Relaxed structures: P63/mmc Mg(0001) on P63/mmc Co(10-10)

8 cells of Mg(0001) on 7 of Co(10-10), with [14-50] along [1-21-6]; the film is strained by +3.3% and −2.2% in the plane and −0.2% along its normal. The learned potential PET-MAD placed the film on the substrate, for up to three pairs of terminations. DFT then relaxed up to 6 Å on each side of the interface, with the rest of the substrate held and the rest of the film rigid, and the same atoms of each slab alone.

The interface (Co84Mg40), relaxed in r2SCAN+rVV10:
124
Lattice="2.4663 8.0053 0 -7.3988 4.0027 0 0 0 38.4" pbc="T T F"
Co -3.699 3.002 7.366
Co -1.233 3.002 7.366
Co -6.166 7.005 7.366
Co -3.699 7.005 7.366
Co -1.233 7.005 7.366
Co 1.233 7.005 7.366
Co -3.699 11.007 7.366
Co 0 1.001 8.078
Co -4.933 5.003 8.078
Co -2.466 5.003 8.078
Co 0 5.003 8.078
Co -4.933 9.006 8.078
Co -2.466 9.006 8.078
Co 0 9.006 8.078
Co -4.933 3.002 9.502
Co -2.466 3.002 9.502
Co 0 3.002 9.502
Co -4.933 7.005 9.502
Co -2.466 7.005 9.502
Co 0 7.005 9.502
Co -4.933 11.007 9.502
Co -1.233 1.001 10.213
Co -6.166 5.003 10.213
Co -3.699 5.003 10.213
Co -1.233 5.003 10.213
Co 1.233 5.003 10.213
Co -3.699 9.006 10.213
Co -1.233 9.006 10.213
Co -3.699 3.002 11.637
Co -1.233 3.002 11.637
Co -6.166 7.005 11.637
Co -3.699 7.005 11.637
Co -1.233 7.005 11.637
Co 1.233 7.005 11.637
Co -3.699 11.007 11.637
Co 0 1.001 12.349
Co -4.933 5.003 12.349
Co -2.466 5.003 12.349
Co 0 5.003 12.349
Co -4.933 9.006 12.349
Co -2.466 9.006 12.349
Co 0 9.006 12.349
Co -4.94 3.001 13.774
Co -2.458 3.001 13.772
Co 0.008 3.002 13.776
Co -4.945 7.006 13.776
Co -2.47 7.005 13.772
Co 0.009 7.006 13.778
Co -4.934 11.008 13.782
Co -3.707 5.003 14.445
Co -1.226 0.998 14.478
Co -6.173 5.005 14.479
Co -1.224 5.003 14.451
Co 1.238 5.003 14.483
Co -3.705 9.009 14.473
Co -1.231 9.005 14.457
Co -3.699 2.998 15.891
Co -1.21 3 15.913
Co -3.72 7.005 15.898
Co -1.223 7.005 15.903
Co -3.714 11.008 15.935
Co -6.173 7.006 15.956
Co 1.242 7.004 15.95
Co -2.469 5.006 16.507
Co 0.008 1.012 16.63
Co -4.933 5.002 16.566
Co -0.001 5 16.587
Co -4.937 8.996 16.623
Co -2.468 9.004 16.564
Co 0.006 9.008 16.572
Co -4.881 2.977 18.027
Co -2.405 3.006 17.995
Co -2.528 7.011 17.985
Co -4.965 6.986 18.125
Co -0.041 7.028 18.073
Co -4.915 11 18.124
Co 0.017 3.014 18.225
Co -3.658 4.957 18.561
Co -1.302 5.066 18.575
Co -1.223 9.027 18.628
Co -1.233 1.029 18.669
Co -6.092 4.937 18.686
Co 1.178 5.049 18.689
Co -3.69 8.959 18.662
Mg -2.691 2.404 20.639
Mg 1.078 7.131 20.572
Mg -2.032 7.496 20.582
Mg -3.273 10.743 20.579
Mg -5.056 8.095 20.805
Mg 0.265 1.765 20.873
Mg -0.661 4.659 20.956
Mg -4.073 5.22 21.011
Mg -0.223 8.399 23.245
Mg -7.004 3.889 23.33
Mg -3.308 8.9 23.299
Mg -0.914 2.923 23.422
Mg -3.96 3.368 23.382
Mg 1.006 5.451 23.381
Mg -2.129 5.941 23.376
Mg -5.251 6.467 23.438
Mg 0.451 1.71 25.928
Mg -2.632 2.21 25.928
Mg -0.783 4.712 25.928
Mg -3.865 5.212 25.928
Mg 1.067 7.214 25.928
Mg -2.016 7.714 25.928
Mg -5.099 8.214 25.928
Mg -3.249 10.716 25.928
Mg -0.915 2.902 28.516
Mg -3.998 3.402 28.516
Mg -7.081 3.902 28.516
Mg 0.935 5.403 28.516
Mg -2.148 5.904 28.516
Mg -5.231 6.404 28.516
Mg -0.298 8.405 28.516
Mg -3.381 8.906 28.516
Mg 0.45 1.71 31.124
Mg -2.633 2.21 31.124
Mg -0.783 4.712 31.124
Mg -3.866 5.212 31.124
Mg 1.066 7.214 31.124
Mg -2.016 7.714 31.124
Mg -5.099 8.214 31.124
Mg -3.25 10.716 31.124

The strained slab of P63/mmc Mg(0001) alone (Mg40), relaxed in r2SCAN+rVV10:
40
Lattice="2.4663 8.0053 0 -7.3988 4.0027 0 0 0 24" pbc="T T F"
Mg 0.472 1.725 6.784
Mg -2.611 2.225 6.784
Mg -0.761 4.727 6.786
Mg -3.844 5.227 6.784
Mg 1.089 7.228 6.784
Mg -1.995 7.728 6.784
Mg -5.077 8.229 6.785
Mg -3.227 10.73 6.783
Mg -0.863 2.928 9.443
Mg -3.946 3.429 9.443
Mg -7.029 3.929 9.443
Mg 0.986 5.43 9.443
Mg -2.096 5.93 9.444
Mg -5.179 6.431 9.443
Mg -0.247 8.432 9.443
Mg -3.329 8.933 9.443
Mg 0.465 1.719 12.001
Mg -2.618 2.219 12.001
Mg -0.769 4.721 12.001
Mg -3.851 5.221 12.001
Mg 1.081 7.223 12.001
Mg -2.002 7.723 12.001
Mg -5.085 8.223 12.001
Mg -3.235 10.725 12.001
Mg -0.901 2.911 14.589
Mg -3.984 3.411 14.589
Mg -7.067 3.911 14.589
Mg 0.949 5.412 14.589
Mg -2.134 5.913 14.589
Mg -5.217 6.413 14.589
Mg -0.284 8.414 14.589
Mg -3.367 8.915 14.589
Mg 0.464 1.719 17.197
Mg -2.619 2.219 17.197
Mg -0.769 4.721 17.197
Mg -3.852 5.221 17.197
Mg 1.08 7.223 17.197
Mg -2.002 7.723 17.197
Mg -5.085 8.223 17.197
Mg -3.236 10.725 17.197
